Relaxed structures: Fm-3m Ca(111) on P3121 IrGe4(0001)

7 cells of Ca(111) on 3 of IrGe4(0001), with [12-3] along [1-100]; the film is strained by +3.4% and +3.4% in the plane and −1.0% along its normal. The learned potential PET-MAD placed the film on the substrate, for up to three pairs of terminations. DFT then relaxed up to 6 Å on each side of the interface, with the rest of the substrate held and the rest of the film rigid, and the same atoms of each slab alone.

The interface (Ca28Ge60Ir15), relaxed in r2SCAN+rVV10:
103
Lattice="0 10.7492 0 -9.3091 -5.3746 0 0 0 38.4" pbc="T T F"
Ge -6.359 0.137 7.628
Ge -0.152 0.137 7.628
Ge -3.255 5.511 7.628
Ge -9.065 -0.278 7.684
Ge -2.859 -0.278 7.684
Ge -5.962 5.097 7.684
Ge -6.304 2.642 8.58
Ge -0.098 2.642 8.58
Ge -3.201 8.017 8.58
Ir -7.226 -1.612 9.237
Ir -4.122 3.762 9.237
Ir -1.019 9.137 9.237
Ge -3.916 1.301 9.493
Ge -7.019 6.676 9.493
Ge -0.813 6.676 9.493
Ge -4.998 -2.044 10.322
Ge -8.101 3.331 10.322
Ge -1.895 3.331 10.322
Ge -6.413 0.452 10.37
Ge -0.207 0.452 10.37
Ge -3.31 5.826 10.37
Ge -8.433 -1.418 11.32
Ge -5.33 3.957 11.32
Ge -2.227 9.331 11.32
Ir -4.244 0.026 11.719
Ir -7.347 5.401 11.719
Ir -1.141 5.401 11.719
Ge -8.337 1.413 12.033
Ge -2.131 1.413 12.033
Ge -5.234 6.787 12.033
Ge -8.116 -3.309 12.992
Ge -6.44 -0.405 12.992
Ge -5.013 2.066 12.992
Ge -3.337 4.969 12.992
Ge -1.91 7.441 12.992
Ge -0.234 10.344 12.992
Ge -3.9 -1.178 13.901
Ge -7.003 4.197 13.901
Ge -0.797 4.197 13.901
Ir -7.189 1.703 14.288
Ir -0.983 1.703 14.288
Ir -4.086 7.078 14.288
Ge -6.324 -2.598 14.658
Ge -3.24 2.802 14.656
Ge -0.128 8.169 14.691
Ge -5.683 0.056 15.547
Ge -8.581 0.027 15.589
Ge -2.352 -0.033 15.585
Ge -5.499 5.376 15.61
Ge -8.853 5.397 15.686
Ge -2.67 5.399 15.684
Ge -9.256 -2.699 16.293
Ge -3.183 7.978 16.464
Ge -6.359 2.514 16.589
Ir -7.094 -1.647 16.815
Ir -4.087 3.643 16.877
Ir -0.958 9.016 16.908
Ge -7.081 6.605 17.25
Ge -0.852 6.464 17.29
Ge -3.638 1.247 17.351
Ge -1.669 3.008 17.915
Ge -4.942 -2.036 18.069
Ge -6.237 0.407 18.153
Ge -8.184 3.216 18.291
Ge -3.363 5.435 18.493
Ge -0.549 0.167 18.598
Ge -5.455 3.896 19.119
Ir -1.094 4.946 19.286
Ir -7.431 5.369 19.34
Ge -2.239 8.959 19.291
Ir -4.1 -0.019 19.353
Ge -7.886 -0.849 19.51
Ge -5.27 6.703 19.578
Ge -9.016 1.385 20.089
Ca -3.113 2.806 20.43
Ca -8.977 -3.168 20.686
Ca -6.253 1.553 21.006
Ge -2.517 -0.01 21.234
Ca -2.472 6.595 21.195
Ca -5.338 -1.762 21.267
Ca -9.194 4.004 21.345
Ca -5.874 5.174 21.871
Ca -2.978 -0.128 24.165
Ca -1.831 3.76 24.272
Ca -7.109 -0.925 24.5
Ca -0.262 7.494 24.527
Ca -8.339 -4.671 24.594
Ca -5.691 2.867 24.652
Ca -4.308 6.893 24.682
Ca -6.579 -3.19 27.647
Ca -9.239 -0.118 27.647
Ca -5.249 0.649 27.647
Ca -1.26 1.417 27.647
Ca -7.909 3.72 27.647
Ca -3.92 4.488 27.647
Ca -2.59 8.327 27.647
Ca -8.801 -2.416 30.747
Ca -4.812 -1.648 30.747
Ca -7.472 1.423 30.747
Ca -3.482 2.191 30.747
Ca -6.142 5.263 30.747
Ca -2.152 6.03 30.747
Ca -0.822 9.869 30.747

The strained slab of Fm-3m Ca(111) alone (Ca28), relaxed in r2SCAN+rVV10:
28
Lattice="0 10.7492 0 -9.3091 -5.3746 0 0 0 22.4" pbc="T T F"
Ca -8.753 -2.435 6.534
Ca -4.763 -1.669 6.534
Ca -7.423 1.404 6.534
Ca -3.433 2.17 6.534
Ca -6.093 5.242 6.533
Ca -2.103 6.01 6.532
Ca -0.772 9.849 6.528
Ca -8.305 -4.747 9.614
Ca -6.974 -0.908 9.614
Ca -2.984 -0.142 9.614
Ca -5.646 2.93 9.614
Ca -1.655 3.699 9.612
Ca -4.316 6.766 9.613
Ca -0.327 7.537 9.612
Ca -6.535 -3.222 12.772
Ca -9.195 -0.151 12.772
Ca -5.206 0.617 12.772
Ca -1.216 1.385 12.772
Ca -7.865 3.688 12.772
Ca -3.876 4.456 12.772
Ca -2.546 8.295 12.772
Ca -8.758 -2.448 15.872
Ca -4.768 -1.68 15.872
Ca -7.428 1.391 15.872
Ca -3.438 2.159 15.872
Ca -6.098 5.23 15.872
Ca -2.108 5.998 15.872
Ca -0.778 9.837 15.872

The interface (Ca28Ge60Ir15), relaxed in r2SCAN+rVV10:
103
Lattice="0 10.7492 0 -9.3091 -5.3746 0 0 0 38.4" pbc="T T F"
Ge -9.256 -5.18 7.518
Ge -6.153 0.194 7.518
Ge -3.05 5.569 7.518
Ge -6.269 2.762 8.226
Ge -0.063 2.762 8.226
Ge -3.166 8.137 8.226
Ir -7.17 -1.633 8.871
Ir -4.067 3.742 8.871
Ir -0.964 9.116 8.871
Ge -7.238 -4.151 9.031
Ge -4.135 1.224 9.031
Ge -1.032 6.599 9.031
Ge -5.004 -2.041 9.979
Ge -6.494 0.524 10.05
Ge -0.287 0.524 10.05
Ge -8.107 3.334 9.979
Ge -1.901 3.334 9.979
Ge -3.391 5.899 10.05
Ge -8.438 -1.441 10.917
Ge -5.335 3.933 10.917
Ge -2.232 9.308 10.917
Ir -4.248 0.016 11.352
Ir -7.351 5.39 11.352
Ir -1.145 5.39 11.352
Ge -8.386 1.428 11.684
Ge -2.18 1.428 11.684
Ge -5.283 6.802 11.684
Ge -8.129 -3.318 12.633
Ge -6.46 -0.429 12.605
Ge -5.026 2.057 12.633
Ge -3.357 4.946 12.605
Ge -1.923 7.432 12.633
Ge -0.254 10.321 12.605
Ge -3.9 -1.178 13.535
Ge -7.003 4.197 13.535
Ge -0.797 4.197 13.535
Ir -7.189 1.703 13.922
Ir -0.983 1.703 13.922
Ir -4.086 7.078 13.922
Ge -6.339 -2.586 14.309
Ge -3.236 2.788 14.309
Ge -0.133 8.163 14.309
Ge -8.571 -0.002 15.186
Ge -5.733 0.018 15.236
Ge -2.371 -0.007 15.206
Ge -5.483 5.379 15.199
Ge -8.861 5.378 15.257
Ge -2.667 5.388 15.251
Ge -6.387 2.548 16.191
Ge -0.185 2.528 16.198
Ge -3.286 7.942 16.184
Ir -7.201 -1.689 16.471
Ir -4.121 3.678 16.493
Ir -1.002 9.037 16.491
Ge -6.987 6.575 16.846
Ge -0.821 6.571 16.805
Ge -3.852 1.209 16.878
Ge -5.026 -2 17.864
Ge -6.387 0.4 17.882
Ge -0.263 0.381 17.939
Ge -8.159 3.34 17.877
Ge -1.993 3.368 17.869
Ge -3.425 5.787 17.918
Ge -8.542 -1.301 18.506
Ge -5.377 3.992 18.649
Ge -2.165 9.455 18.684
Ir -7.345 5.454 19.036
Ir -1.184 5.478 18.987
Ir -4.192 0.086 19.072
Ge -8.443 1.371 19.55
Ge -5.379 6.9 19.562
Ge -2.329 1.69 19.711
Ge -7.878 -3.124 20.081
Ge -1.329 7.528 20.485
Ge -4.63 2.113 20.557
Ca -6.529 -0.274 20.976
Ca -3.559 5.032 20.956
Ca -0.543 -0.065 21.107
Ca -7.153 3.353 21.09
Ca -3.746 -1.976 21.218
Ca -0.594 3.676 21.277
Ca -6.572 6.686 22.316
Ca -0.383 6.958 23.426
Ca -5.251 2.352 23.968
Ca -6.891 -1.379 24.697
Ca -2.903 -0.803 24.707
Ca -1.408 2.909 24.723
Ca -4.017 6.082 24.745
Ca -8.257 5.049 24.832
Ca -8.582 -3.137 27.758
Ca -4.593 -2.369 27.758
Ca -7.252 0.702 27.758
Ca -3.263 1.47 27.758
Ca -5.923 4.541 27.758
Ca -1.933 5.309 27.758
Ca -0.603 9.148 27.758
Ca -9.023 -0.825 30.858
Ca -5.033 -0.057 30.858
Ca -1.044 0.71 30.858
Ca -7.693 3.014 30.858
Ca -3.703 3.782 30.858
Ca -6.363 6.853 30.858
Ca -2.373 7.621 30.858

The interface (Ca28Ge60Ir15), relaxed in r2SCAN+rVV10:
103
Lattice="0 10.7492 0 -9.3091 -5.3746 0 0 0 38.4" pbc="T T F"
Ge -3.766 -1.3 7.616
Ge -6.869 4.074 7.616
Ge -0.663 4.074 7.616
Ir -7.211 1.736 8.191
Ir -1.005 1.736 8.191
Ir -4.108 7.111 8.191
Ge -6.201 -2.496 8.457
Ge -9.304 2.879 8.457
Ge -3.098 2.879 8.457
Ge -5.635 0.031 8.917
Ge -8.738 5.406 8.917
Ge -2.531 5.406 8.917
Ge -8.552 -0.02 9.278
Ge -2.345 -0.02 9.278
Ge -5.449 5.355 9.278
Ge -6.343 2.627 10.219
Ge -0.137 2.627 10.219
Ge -3.24 8.002 10.219
Ir -7.18 -1.703 10.588
Ir -4.077 3.672 10.588
Ir -0.974 9.046 10.588
Ge -3.957 1.132 10.878
Ge -7.06 6.507 10.878
Ge -0.854 6.507 10.878
Ge -6.42 0.408 11.758
Ge -0.214 0.408 11.758
Ge -3.317 5.783 11.758
Ge -5.03 -2.05 11.86
Ge -8.133 3.324 11.86
Ge -1.927 3.324 11.86
Ge -8.379 -1.408 12.753
Ge -5.276 3.966 12.753
Ge -2.173 9.341 12.753
Ir -4.24 0 13.14
Ir -7.343 5.375 13.14
Ir -1.137 5.375 13.14
Ge -8.379 1.408 13.527
Ge -2.173 1.408 13.527
Ge -5.276 6.783 13.527
Ge -8.116 -3.309 14.437
Ge -6.44 -0.405 14.437
Ge -5.013 2.066 14.437
Ge -3.337 4.969 14.437
Ge -1.91 7.441 14.437
Ge -0.234 10.344 14.437
Ge -0.846 4.152 15.324
Ge -3.964 -1.091 15.442
Ge -6.935 4.235 15.381
Ir -7.138 1.732 15.715
Ir -0.989 1.682 15.743
Ir -4.075 7.125 15.748
Ge -0.102 8.139 16.045
Ge -6.354 -2.569 16.107
Ge -3.257 2.76 16.147
Ge -8.441 -0.102 16.759
Ge -8.787 5.325 16.973
Ge -2.708 5.38 17.002
Ge -5.508 5.467 17.082
Ge -5.672 0.101 17.206
Ge -2.357 0.081 17.207
Ge -3.177 8.228 17.849
Ge -0.05 2.458 17.952
Ge -6.267 2.611 17.982
Ge -0.871 6.558 18.09
Ir -7.196 -1.677 18.288
Ir -4.043 3.77 18.313
Ir -0.839 9.002 18.332
Ge -3.948 1.318 18.941
Ge -6.622 6.709 19.041
Ge -4.947 -1.724 19.361
Ge -1.83 3.431 19.402
Ge -9.184 -5.101 19.524
Ge -8.718 -0.152 19.592
Ge -8.231 2.502 19.665
Ge -4.334 5.627 19.953
Ca -2.473 -0.525 20.724
Ca -6.228 0.486 20.881
Ca -8.854 -2.677 21.096
Ca -1.533 6.537 21.067
Ca -7.062 4.592 21.297
Ca -3.711 3.17 21.522
Ca -5.059 7.554 21.868
Ca -7.995 1.935 24.238
Ca -0.077 0.423 24.353
Ca -4.125 0.982 24.499
Ca -1.4 4.242 24.506
Ca -6.866 -1.882 24.643
Ca -5.345 4.963 24.642
Ca -2.632 8.095 24.612
Ca -4.512 -1.149 27.672
Ca -8.501 -0.381 27.672
Ca -1.852 1.922 27.672
Ca -5.841 2.69 27.672
Ca -3.182 5.761 27.672
Ca -7.171 6.529 27.672
Ca -0.522 8.832 27.672
Ca -8.953 -2.683 30.772
Ca -2.304 -0.38 30.772
Ca -6.293 0.388 30.772
Ca -3.633 3.459 30.772
Ca -7.623 4.227 30.772
Ca -0.974 6.531 30.772
Ca -4.963 7.298 30.772
